Relaxed structures from a DFT study of these cases:
- N on O's site with added H near the interface of amorphous HfO2 on amorphous In3GaZn2O8
- N on O's site near the interface of amorphous HfO2 on amorphous In3GaZn2O8

They can include metastable forms and reference structures, such as a clean host or a free molecule. Learned potentials proposed many of the starting structures, and made any amorphous part.

A periodic cell (Ga10HHf40In30NO159Zn20, charge +4), relaxed in r2SCAN:
261
Lattice="11 0 0 0 11 0 0 0 26.6804" pbc="T T T"
O 5.215 3.348 0.003
In 1.646 9.278 0.261
O 4.277 5.824 0.371
O 4.998 10.972 0.513
Ga 0.777 4.125 0.719
O 3.377 8.291 0.758
In 9.563 1.873 0.89
O 10.418 5.451 0.883
Zn 4.925 1.789 1.075
O 0.263 7.81 1.153
O 6.976 5.451 1.395
O 7.421 9.648 1.464
Zn 6.875 7.532 1.587
In 9.586 9.384 1.786
O 0.509 2.683 1.911
O 0.64 10.22 1.899
In 1.771 0.978 1.993
Zn 5.669 4.14 1.952
O 1.87 5.074 2.017
In 4.697 9.519 1.983
Zn 7.157 0.456 2.174
In 3.574 6.563 2.157
In 8.788 5.229 2.337
O 8.752 7.431 2.275
O 9.202 0.423 2.364
O 6.298 2.291 2.439
Ga 0.642 6.472 2.413
O 3.46 2.143 2.454
O 9.043 3.179 2.767
O 5.278 7.654 2.839
O 3.012 10.455 3.05
Zn 2.983 3.83 3.248
O 4.574 4.991 3.373
O 1.992 7.373 3.356
O 5.696 10.701 3.449
O 10.518 5.734 3.671
In 1.419 9.292 3.741
Zn 4.234 0.905 3.817
Zn 7.503 2.517 3.891
In 10.91 3.524 3.903
O 10.262 9.209 4.032
O 0.656 1.319 4.169
In 9.858 0.292 4.348
O 7.883 5.516 4.318
In 9.124 7.376 4.469
In 5.79 6.412 4.608
O 7.834 0.653 4.728
O 1.897 3.721 4.909
O 7.175 7.982 4.951
In 6.598 9.879 5.145
O 3.689 1.333 5.601
O 7.157 3.056 5.725
O 9.891 3.635 5.718
O 3.867 6.808 5.706
In 1.694 1.717 5.907
Ga 8.161 4.596 5.92
O 1.893 9.251 5.895
In 2.71 5.154 6.26
O 4.805 9.637 6.34
O 6.308 5.429 6.444
O 9.985 0.392 6.48
O 9.761 7.708 6.468
Ga 3.488 8.345 6.603
N 1.624 10.404 6.704
In 7.957 1.323 6.771
Ga 4.531 0.384 6.937
Zn 5.621 3.493 6.949
Zn 9.713 9.526 6.92
O 7.647 10.144 7.026
H 2.513 10.613 7.19
O 5.915 1.437 7.404
O 1.079 5.479 7.443
O 3.871 4.058 7.554
In 10.687 3.938 7.689
O 8.78 5.103 7.654
O 0.856 10.03 7.836
O 1.055 2.193 7.863
Ga 9.193 6.867 7.955
Zn 6.176 6.301 8.055
O 9.098 2.331 8.223
O 2.987 8.023 8.342
O 3.456 0.203 8.375
In 10.54 0.739 8.534
O 7.608 7.485 8.748
Zn 1.516 6.703 8.893
O 6.274 3.696 8.978
In 7.406 9.631 8.995
O 9.579 9.749 9.121
Zn 2.383 1.803 9.281
O 10.478 6.955 9.309
Zn 5.799 1.708 9.377
In 8.194 3.672 9.621
In 4.297 4.407 9.629
In 2.562 9.71 9.569
O 7.247 0.566 9.779
O 10.265 4.244 9.826
O 5.33 6.322 9.777
O 4.119 2.348 9.966
O 2.647 5.713 10.226
Ga 10.442 8.688 10.369
O 10.374 1.058 10.549
O 1.278 8.275 10.617
O 2.152 0.398 10.695
Ga 9.897 5.9 10.817
O 6.496 9.064 10.809
In 7.034 7.049 10.957
O 8.107 5.294 11.124
In 3.85 7.187 11.1
O 1.727 2.953 11.161
O 9.132 7.702 11.346
O 3.774 9.218 11.295
In 8.492 0.713 11.413
O 8.501 2.776 11.61
In 10.685 2.977 11.57
Ga 5.338 10.081 11.808
In 3.567 1.887 11.942
Zn 0.748 0.342 11.961
O 4.097 4.107 12.02
In 2.063 4.792 12.107
O 10.721 9.676 12.142
O 5.461 0.88 12.249
O 10.922 5.256 12.204
O 5.473 6.776 12.496
In 1.286 8.321 12.817
Zn 8.073 4.188 12.895
O 2.65 6.67 13.034
O 7.877 10.548 12.958
O 10.738 1.509 13.167
Ga 5.03 5.102 13.227
In 9.115 8.781 13.217
O 2.561 0.929 13.507
O 5.209 9.787 13.694
O 6.414 4.067 13.766
O 1.256 3.902 13.931
O 10.695 7.458 13.877
O 7.722 7.591 14.054
Zn 5.884 7.955 14.079
Hf 6.346 0.426 14.307
O 9.22 4.502 14.401
Hf 10.964 5.532 14.401
Zn 3.356 10.364 14.379
O 2.258 8.747 14.629
Hf 1.201 2.022 14.704
Zn 9.84 0.701 14.844
O 4.321 5.32 14.933
O 5.155 1.918 15.081
O 8.089 0.415 15.364
Hf 3.136 7.005 15.367
O 0.532 10.911 15.355
Zn 8.28 6.69 15.62
O 10.487 2.411 15.704
O 4.89 7.975 15.708
Hf 5.804 3.895 15.764
O 1.488 5.901 15.803
O 2.47 2.371 16.22
O 9.985 5.92 16.247
O 5.851 10.758 16.185
O 7.466 2.773 16.334
O 3.115 10.704 16.297
O 6.916 5.443 16.39
Hf 9.24 3.83 16.457
Hf 1.362 9.714 16.723
Hf 4.324 1.205 16.877
O 7.638 7.951 17.041
O 2.486 7.836 17.245
Hf 7.784 0.913 17.335
O 4.664 3.408 17.338
Hf 5.812 8.935 17.25
O 10.793 8.277 17.365
O 0.132 4.118 17.593
O 9.486 10.688 17.639
Hf 0.64 6.404 17.658
Hf 2.006 3.317 17.914
O 9.226 2.092 18.218
O 8.607 4.643 18.213
O 5.943 1.28 18.313
Hf 9.041 8.807 18.338
Hf 7.058 6.015 18.371
O 5.305 7.39 18.45
O 4.492 9.921 18.535
O 7.23 10.04 18.525
O 1.29 10.666 18.481
O 3.356 1.886 18.678
O 2.187 5.184 18.703
O 0.885 2.134 19.116
Hf 10.478 0.568 19.232
Hf 10.043 3.686 19.443
O 5.972 4.817 19.381
Hf 3.615 8.163 19.416
Hf 5.227 3.001 19.455
O 10.676 5.878 19.494
O 8.341 7.19 19.487
O 1.498 7.725 19.724
O 10.012 9.492 19.989
Hf 2.503 0.678 20.108
Hf 5.906 10.728 20.056
O 6.822 2.418 20.494
Hf 1.527 5.777 20.629
O 4.512 1.048 20.738
O 9.813 1.943 20.686
O 8.712 4.51 20.744
O 3.62 6.582 20.672
O 2.717 9.713 20.744
O 5.086 9.05 20.915
O 0.63 0.188 21.004
O 0.481 3.99 21.027
Hf 9.29 6.358 21.146
O 4.285 3.684 21.159
Hf 0.702 9.075 21.186
O 7.338 10.681 21.398
O 2.292 1.929 21.727
O 0.11 6.98 21.87
Hf 7.468 3.474 21.978
Hf 0.307 2.136 22.071
O 8.006 7.618 22.081
Hf 4.394 5.482 22.227
O 6.404 5.197 22.389
O 2.257 5.597 22.526
Hf 3.91 9.132 22.6
Hf 4.137 2.158 22.675
Hf 8.199 9.525 22.66
O 1.967 8.555 22.813
O 10.217 9.398 22.792
O 4.165 0.034 23.124
O 8.839 5.395 23.102
O 8.901 2.603 23.246
O 6.184 2.35 23.256
O 4.818 7.365 23.277
O 0.613 0.663 23.729
O 4.055 4.054 23.664
O 0.437 3.238 23.803
Hf 7.216 6.607 23.778
Hf 1.383 6.853 23.783
O 7.24 8.656 24.261
O 8.608 10.903 24.261
Hf 9.717 4.168 24.484
O 3.224 1.852 24.605
Hf 7.521 1.676 24.654
Hf 10.503 10.256 24.675
O 10.937 5.895 24.839
O 6.102 0.193 24.937
O 3.705 9.181 24.862
O 5.736 5.809 25.023
O 2.806 6.285 25.048
O 0.57 8.482 25.232
Hf 4.091 0.098 25.257
Hf 1.172 1.903 25.271
O 8.022 3.498 25.465
O 8.387 6.318 25.523
Hf 3.83 4.375 25.629
Hf 4.478 7.4 25.625
Hf 7.259 9.866 26.07
O 10.809 0.586 26.188
O 10.576 3.156 26.181
Hf 10.095 7.094 26.224
O 9.265 9.088 26.234
O 2.133 3.551 26.288
Zn 6.909 4.844 26.252
O 2.343 0.32 26.522
O 7.874 0.962 26.628
O 6.013 8.294 26.602

A periodic cell (Ga10HHf40In30NO159Zn20, charge +4), relaxed in r2SCAN:
261
Lattice="11 0 0 0 11 0 0 0 26.6804" pbc="T T T"
O 5.207 3.35 0.002
In 1.689 9.307 0.244
O 4.309 5.854 0.357
O 5.024 0.05 0.505
Ga 0.811 4.142 0.7
O 3.426 8.328 0.739
In 9.613 1.888 0.898
O 10.464 5.483 0.876
O 0.294 7.849 1.142
Zn 4.904 1.839 1.178
O 7.011 5.497 1.355
O 7.416 9.677 1.448
Zn 6.91 7.548 1.55
In 9.595 9.421 1.78
O 0.54 2.686 1.857
Zn 5.706 4.187 1.92
In 4.796 9.569 1.949
O 0.651 10.273 1.86
Zn 7.175 0.539 2.046
In 1.824 1.018 1.988
O 1.896 5.059 2.015
In 3.61 6.589 2.141
O 8.788 7.463 2.242
In 8.812 5.255 2.308
O 9.207 0.442 2.384
O 6.42 2.382 2.35
Ga 0.664 6.469 2.372
O 3.502 2.139 2.596
O 9.094 3.215 2.728
O 5.322 7.7 2.816
O 3.071 10.441 2.96
Zn 3.02 3.865 3.313
O 4.612 5.018 3.324
O 2.018 7.371 3.287
O 5.752 10.841 3.419
In 1.45 9.297 3.611
O 10.542 5.761 3.66
Zn 7.558 2.519 3.862
In 10.935 3.56 3.87
Zn 4.136 0.787 3.982
O 10.289 9.225 4.034
O 0.69 1.394 4.097
O 7.896 5.553 4.266
In 9.922 0.327 4.369
In 9.157 7.393 4.459
In 5.812 6.458 4.573
O 7.964 0.744 4.819
O 1.879 3.773 4.948
O 7.232 8.021 4.945
In 6.727 9.947 5.049
O 3.82 6.826 5.489
O 7.061 3.098 5.66
O 9.83 3.536 5.658
O 1.825 9.296 5.678
O 3.414 1.126 5.764
Ga 8.094 4.619 5.862
O 4.8 9.739 5.95
In 1.499 1.766 5.959
Ga 3.453 8.521 6.014
In 2.628 5.274 6.284
O 10.618 0.209 6.397
O 6.274 5.468 6.378
O 9.893 7.745 6.449
Zn 10.998 9.261 6.435
In 7.704 1.411 6.827
Zn 5.5 3.577 6.891
Ga 4.482 0.254 6.983
O 7.44 10.335 7.028
O 5.668 1.613 7.372
O 8.779 5.184 7.527
O 0.948 5.353 7.489
H 1.626 10.325 7.487
O 3.805 4.205 7.574
In 10.516 3.855 7.659
Ga 9.205 6.938 7.902
O 0.969 2.175 7.956
N 3.103 8.234 7.998
O 2.829 7.049 8.11
O 9.039 2.249 8.173
Zn 6.321 6.064 8.151
O 1.108 10.069 8.268
In 10.442 0.572 8.494
O 7.611 7.471 8.739
O 4.311 10.675 8.711
O 6.309 4.047 8.853
In 7.373 9.624 8.919
Zn 1.218 6.191 9.197
O 9.489 9.795 9.348
Zn 5.451 1.253 9.364
O 10.405 6.923 9.36
Zn 2.092 2.066 9.512
In 4.32 4.415 9.63
O 7.222 0.648 9.687
In 8.059 3.492 9.701
In 2.7 9.748 9.718
O 10.107 4.208 9.833
O 5.219 6.417 9.809
O 4.015 2.373 9.917
O 2.607 5.595 10.369
Ga 10.456 8.646 10.413
O 10.394 1.106 10.51
O 1.323 8.222 10.642
O 2.238 0.469 10.738
O 6.521 9.093 10.808
Ga 9.753 5.852 10.872
In 6.982 7.059 10.947
O 1.643 2.946 11.241
O 7.982 5.245 11.178
In 3.79 7.115 11.246
In 8.507 0.589 11.302
O 9.11 7.655 11.392
O 3.747 9.154 11.49
In 10.587 2.98 11.624
O 8.422 2.677 11.656
Ga 5.354 10.035 11.847
Zn 0.741 0.355 11.922
In 3.603 1.863 11.963
O 4.095 4.051 12.075
O 10.746 9.664 12.147
O 5.466 0.848 12.22
In 2.055 4.722 12.245
O 10.866 5.203 12.211
O 5.472 6.742 12.555
In 1.297 8.328 12.846
Zn 8.049 4.149 12.928
O 7.914 10.554 12.951
O 2.623 6.627 13.108
O 10.755 1.489 13.173
In 9.116 8.775 13.23
Ga 5.043 5.059 13.269
O 2.591 0.928 13.536
O 5.258 9.787 13.735
O 6.404 4.006 13.806
O 10.699 7.452 13.883
O 1.219 3.881 14
O 7.735 7.589 14.088
Zn 5.899 7.937 14.12
Hf 6.373 0.435 14.319
O 9.212 4.472 14.418
Hf 10.944 5.532 14.426
Zn 3.384 10.352 14.392
O 2.279 8.738 14.647
Hf 1.203 1.969 14.739
Zn 9.837 0.68 14.809
O 4.319 5.296 14.966
O 5.155 1.901 15.1
O 8.105 0.387 15.374
Hf 3.142 6.991 15.395
O 0.538 10.893 15.355
Zn 8.279 6.678 15.645
O 10.478 2.368 15.72
O 4.894 7.966 15.733
Hf 5.805 3.878 15.803
O 1.482 5.902 15.813
O 2.477 2.352 16.236
O 5.877 10.76 16.201
O 7.47 2.754 16.346
O 9.982 5.906 16.258
O 3.125 10.688 16.306
O 6.908 5.439 16.406
Hf 9.25 3.801 16.471
Hf 1.37 9.703 16.736
Hf 4.333 1.181 16.898
O 7.649 7.947 17.055
Hf 7.797 0.897 17.345
O 2.494 7.831 17.26
Hf 5.827 8.935 17.263
O 4.651 3.401 17.361
O 10.802 8.27 17.37
O 0.147 4.109 17.595
O 9.503 10.684 17.647
Hf 0.65 6.397 17.672
Hf 2.027 3.313 17.923
O 9.236 2.089 18.226
O 8.617 4.637 18.216
O 5.96 1.278 18.328
Hf 9.055 8.805 18.349
Hf 7.071 6.014 18.384
O 5.321 7.397 18.467
O 4.506 9.932 18.535
O 7.246 10.037 18.534
O 1.3 10.66 18.487
O 3.366 1.873 18.687
O 2.2 5.187 18.704
O 0.901 2.132 19.122
Hf 10.492 0.569 19.238
Hf 10.057 3.686 19.448
O 5.979 4.816 19.382
Hf 3.63 8.17 19.427
Hf 5.237 2.999 19.468
O 10.691 5.879 19.497
O 8.358 7.188 19.491
O 1.515 7.728 19.73
O 10.021 9.492 20
Hf 2.516 0.683 20.12
Hf 5.922 10.737 20.063
O 6.838 2.432 20.502
Hf 1.547 5.78 20.635
O 4.53 1.062 20.741
O 9.828 1.947 20.689
O 8.73 4.517 20.744
O 3.637 6.585 20.671
O 2.735 9.72 20.748
O 5.102 9.062 20.919
O 0.643 0.191 21.008
O 0.499 3.996 21.025
O 4.293 3.7 21.161
Hf 9.311 6.363 21.151
Hf 0.72 9.079 21.189
O 7.366 10.701 21.388
O 2.308 1.938 21.728
O 0.131 6.987 21.87
Hf 7.485 3.491 21.983
Hf 0.322 2.144 22.073
O 8.03 7.634 22.072
Hf 4.415 5.5 22.232
O 6.424 5.22 22.38
O 2.276 5.608 22.529
Hf 3.927 9.157 22.608
Hf 8.232 9.541 22.643
Hf 4.157 2.175 22.674
O 1.986 8.571 22.815
O 10.246 9.406 22.791
O 4.199 0.058 23.122
O 8.857 5.412 23.097
O 8.928 2.617 23.24
O 6.205 2.369 23.259
O 4.831 7.391 23.277
O 0.637 0.682 23.721
O 4.081 4.071 23.662
O 0.461 3.258 23.792
Hf 7.241 6.628 23.774
Hf 1.401 6.869 23.782
O 7.271 8.676 24.242
O 8.636 10.919 24.246
Hf 9.744 4.185 24.478
Hf 7.55 1.694 24.65
O 3.241 1.87 24.59
Hf 10.53 10.276 24.669
O 10.954 5.916 24.835
O 6.137 0.206 24.923
O 3.723 9.22 24.862
O 5.756 5.829 25.008
O 2.825 6.313 25.046
O 0.595 8.503 25.225
Hf 4.124 0.137 25.262
Hf 1.194 1.925 25.264
O 8.038 3.521 25.447
O 8.412 6.353 25.514
Hf 3.86 4.398 25.625
Hf 4.493 7.43 25.615
Hf 7.295 9.881 26.04
O 10.831 0.61 26.172
O 10.593 3.185 26.164
Zn 6.93 4.863 26.229
Hf 10.122 7.126 26.22
O 9.292 9.117 26.228
O 2.157 3.574 26.262
O 2.369 0.36 26.518
O 7.922 0.972 26.62
O 6.042 8.323 26.571

A periodic cell (Ga10HHf40In30NO159Zn20, charge +4), relaxed in r2SCAN:
261
Lattice="11 0 0 0 11 0 0 0 26.6804" pbc="T T T"
O 5.226 3.364 0.001
In 1.661 9.288 0.262
O 4.302 5.851 0.371
O 5.011 0.021 0.51
Ga 0.809 4.122 0.747
O 3.396 8.309 0.758
In 9.612 1.862 0.926
O 10.457 5.458 0.895
Zn 4.939 1.825 1.127
O 0.286 7.825 1.162
O 7.021 5.483 1.378
O 7.467 9.647 1.456
Zn 6.912 7.544 1.59
In 9.619 9.397 1.811
O 0.573 2.669 1.947
In 4.72 9.544 1.948
O 0.669 10.246 1.899
In 1.842 0.982 1.98
Zn 5.72 4.174 1.953
O 1.906 5.091 2.023
Zn 7.197 0.495 2.076
In 3.603 6.595 2.165
In 8.821 5.226 2.344
O 8.79 7.441 2.289
O 9.236 0.429 2.418
O 6.4 2.347 2.361
Ga 0.665 6.479 2.424
O 3.512 2.135 2.538
O 9.095 3.179 2.754
O 5.318 7.698 2.855
O 3.041 10.465 3.057
Zn 3.024 3.857 3.246
O 4.607 5.02 3.34
O 2.008 7.406 3.354
O 5.727 10.775 3.352
O 10.555 5.725 3.685
In 1.439 9.326 3.734
Zn 4.223 0.855 3.933
Zn 7.543 2.476 3.867
In 10.933 3.483 3.935
O 10.299 9.206 4.048
O 0.664 1.31 4.317
O 7.897 5.533 4.295
In 9.863 0.274 4.444
In 9.167 7.364 4.479
In 5.794 6.43 4.614
O 7.838 0.624 4.765
O 1.937 3.72 4.908
O 7.234 7.967 5.024
In 6.574 9.833 4.985
O 3.796 6.773 5.622
O 7.123 3.042 5.656
O 9.86 3.608 5.705
O 3.837 1.242 5.763
Ga 8.112 4.578 5.883
O 1.776 9.321 5.94
In 1.872 1.788 5.958
O 4.604 9.586 5.969
In 2.644 5.187 6.275
O 6.26 5.41 6.39
O 9.847 7.656 6.472
Ga 3.449 8.296 6.54
O 9.821 0.158 6.594
In 7.816 1.331 6.799
N 1.786 10.492 6.753
Zn 5.528 3.527 6.916
Ga 4.899 0.162 6.991
Zn 10.334 9.354 7.004
O 6.878 10.365 7.057
H 2.749 10.546 7.099
O 5.834 1.692 7.52
O 1.008 5.475 7.454
O 3.768 4.074 7.566
O 8.742 5.123 7.596
In 10.606 3.945 7.677
O 1.012 2.205 7.871
Ga 9.175 6.862 7.946
O 1.044 10.193 7.927
Zn 6.275 6.08 8.142
O 9.033 2.346 8.182
O 2.898 8.007 8.262
In 10.454 0.767 8.526
O 7.593 7.484 8.723
O 4.281 10.729 8.671
O 6.28 4.105 8.886
Zn 1.494 6.689 8.905
In 7.372 9.606 8.919
O 9.601 9.691 9.037
O 10.453 6.927 9.314
Zn 5.482 1.26 9.418
Zn 2.145 2.067 9.45
In 8.078 3.592 9.642
In 4.294 4.434 9.609
In 2.684 9.701 9.569
O 7.262 0.574 9.699
O 10.157 4.205 9.829
O 5.255 6.422 9.81
O 4.032 2.377 9.941
O 2.608 5.686 10.238
Ga 10.438 8.668 10.358
O 10.305 1.066 10.543
O 2.135 0.423 10.575
O 1.288 8.28 10.582
Ga 9.834 5.876 10.806
O 6.516 9.094 10.822
In 6.987 7.062 10.953
O 8.049 5.293 11.147
O 1.635 2.939 11.19
In 3.804 7.163 11.153
O 9.11 7.699 11.333
In 8.407 0.687 11.39
O 3.705 9.195 11.423
O 8.403 2.752 11.633
In 10.579 2.985 11.615
Ga 5.31 10.043 11.819
Zn 0.737 0.355 11.88
In 3.59 1.9 11.952
O 4.053 4.089 12.047
In 2.018 4.783 12.107
O 10.723 9.677 12.105
O 5.466 0.86 12.185
O 10.87 5.228 12.193
O 5.45 6.769 12.537
In 1.299 8.347 12.792
Zn 8.031 4.226 12.902
O 2.612 6.648 13.043
O 7.898 10.558 12.99
O 10.742 1.489 13.152
Ga 4.994 5.093 13.248
In 9.118 8.775 13.196
O 2.558 0.922 13.471
O 5.223 9.8 13.712
O 6.379 4.053 13.775
O 10.705 7.462 13.849
O 1.233 3.897 13.928
O 7.727 7.606 14.066
Zn 5.886 7.954 14.097
Hf 6.361 0.424 14.323
O 9.208 4.5 14.395
Hf 10.955 5.542 14.393
Zn 3.355 10.367 14.372
O 2.262 8.75 14.615
Hf 1.193 2.009 14.696
Zn 9.836 0.686 14.817
O 4.304 5.318 14.959
O 5.153 1.91 15.079
O 8.097 0.409 15.384
Hf 3.127 7.012 15.369
O 0.535 10.911 15.35
Zn 8.28 6.696 15.625
O 10.479 2.402 15.687
O 4.886 7.978 15.72
Hf 5.801 3.896 15.777
O 1.481 5.901 15.793
O 2.466 2.358 16.209
O 9.985 5.921 16.237
O 5.862 10.761 16.195
O 7.464 2.774 16.34
O 3.12 10.699 16.292
O 6.914 5.446 16.392
Hf 9.244 3.827 16.45
Hf 1.363 9.717 16.727
Hf 4.327 1.196 16.881
O 7.644 7.95 17.052
O 2.474 7.835 17.234
Hf 7.793 0.915 17.347
O 4.648 3.403 17.34
Hf 5.819 8.934 17.256
O 10.795 8.277 17.369
O 0.142 4.117 17.58
Hf 0.646 6.402 17.649
O 9.497 10.691 17.65
Hf 2.021 3.317 17.903
O 9.236 2.098 18.221
O 8.623 4.649 18.206
O 5.95 1.283 18.32
Hf 9.05 8.81 18.349
Hf 7.073 6.016 18.373
O 5.316 7.395 18.46
O 4.501 9.927 18.537
O 7.239 10.043 18.533
O 1.297 10.67 18.484
O 3.359 1.88 18.678
O 2.195 5.185 18.696
O 0.893 2.145 19.115
Hf 10.49 0.574 19.238
Hf 10.06 3.69 19.438
O 5.98 4.811 19.367
Hf 3.637 8.17 19.438
Hf 5.233 3 19.461
O 10.693 5.881 19.491
O 8.355 7.189 19.493
O 1.523 7.732 19.735
O 10.024 9.494 19.997
Hf 2.511 0.688 20.118
Hf 5.916 10.734 20.061
O 6.83 2.419 20.502
Hf 1.548 5.78 20.628
O 4.521 1.057 20.739
O 9.823 1.953 20.69
O 8.72 4.512 20.735
O 3.641 6.575 20.672
O 2.73 9.727 20.755
O 5.093 9.052 20.918
O 0.638 0.197 21.01
O 0.49 3.998 21.034
Hf 9.313 6.353 21.145
O 4.299 3.692 21.166
Hf 0.717 9.08 21.19
O 7.348 10.676 21.403
O 2.304 1.939 21.736
O 0.131 6.982 21.869
Hf 7.495 3.471 21.984
Hf 0.315 2.146 22.081
O 8.034 7.614 22.085
Hf 4.415 5.489 22.238
O 6.427 5.196 22.393
O 2.276 5.599 22.527
Hf 3.922 9.147 22.612
Hf 4.155 2.168 22.681
Hf 8.22 9.522 22.662
O 1.982 8.564 22.82
O 10.237 9.398 22.795
O 4.199 0.048 23.126
O 8.869 5.383 23.099
O 6.208 2.353 23.266
O 8.929 2.6 23.256
O 4.822 7.376 23.279
O 0.63 0.67 23.733
O 4.077 4.062 23.676
O 0.455 3.245 23.818
Hf 7.254 6.598 23.782
Hf 1.403 6.856 23.783
O 7.267 8.646 24.264
O 8.631 10.898 24.264
Hf 9.739 4.175 24.505
O 3.238 1.857 24.604
Hf 7.548 1.677 24.662
Hf 10.528 10.256 24.677
O 10.965 5.896 24.846
O 6.137 0.189 24.941
O 3.726 9.201 24.866
O 5.765 5.827 25.023
O 2.827 6.299 25.05
O 0.598 8.483 25.233
Hf 4.123 0.117 25.263
Hf 1.192 1.907 25.278
O 8.042 3.497 25.47
O 8.427 6.308 25.518
Hf 3.844 4.392 25.641
Hf 4.502 7.414 25.618
Hf 7.303 9.858 26.062
O 10.835 0.583 26.192
O 10.604 3.156 26.209
Hf 10.127 7.098 26.234
O 9.299 9.085 26.231
O 2.159 3.548 26.308
Zn 6.919 4.836 26.252
O 2.369 0.334 26.53
O 7.92 0.951 26.64
O 6.021 8.324 26.613
